Relaxed crystal structures

Rh3Zn (I4/mmm), relaxed in r2SCAN:
{"group": "I4/mmm", "cell": {"a": 3.79, "c": 7.566}, "sites": [["Rh", "2a", 0, 0, 0], ["Rh", "4d", 0, 0.5, 0.25], ["Zn", "2b", 0, 0, 0.5]]}

Li3Zn (R-3m), relaxed in r2SCAN:
{"group": "R-3m", "cell": {"a": 4.456, "c": 23.052}, "sites": [["Zn", "6c", 0, 0, 0.3177], ["Li", "6c", 0, 0, 0.0549], ["Li", "6c", 0, 0, 0.195], ["Li", "6c", 0, 0, 0.4307]]}

Li3Zn (P-3m1), relaxed in LDA:
{"group": "P-3m1", "cell": {"a": 2.792, "c": 9.308}, "sites": [["Zn", "1a", 0, 0, 0], ["Li", "2d", "1/3", "2/3", 0.2312], ["Li", "1b", 0, 0, 0.5]]}

Cu3Zn (I4/mmm), relaxed in r2SCAN:
{"group": "I4/mmm", "cell": {"a": 3.61, "c": 14.628}, "sites": [["Cu", "4c", 0, 0.5, 0], ["Cu", "4d", 0, 0.5, 0.25], ["Cu", "4e", 0, 0, 0.3767], ["Zn", "4e", 0, 0, 0.1264]]}

Li3Zn (P-4m2), relaxed in r2SCAN:
{"group": "P-4m2", "cell": {"a": 4.426, "c": 10.391}, "sites": [["Zn", "1a", 0, 0, 0], ["Li", "1b", 0.5, 0.5, 0], ["Zn", "2g", 0, 0.5, 0.1411], ["Li", "2g", 0, 0.5, 0.8635], ["Li", "2e", 0, 0, 0.2951], ["Li", "2f", 0.5, 0.5, 0.3066], ["Li", "2g", 0, 0.5, 0.489]]}

Mg3Zn (Cmcm), relaxed in r2SCAN:
{"group": "Cmcm", "cell": {"a": 3.226, "b": 10.975, "c": 9.027}, "sites": [["Mg", "4c", 0, 0.4595, 0.25], ["Mg", "8f", 0, 0.1361, 0.0354], ["Zn", "4c", 0, 0.7454, 0.25]]}
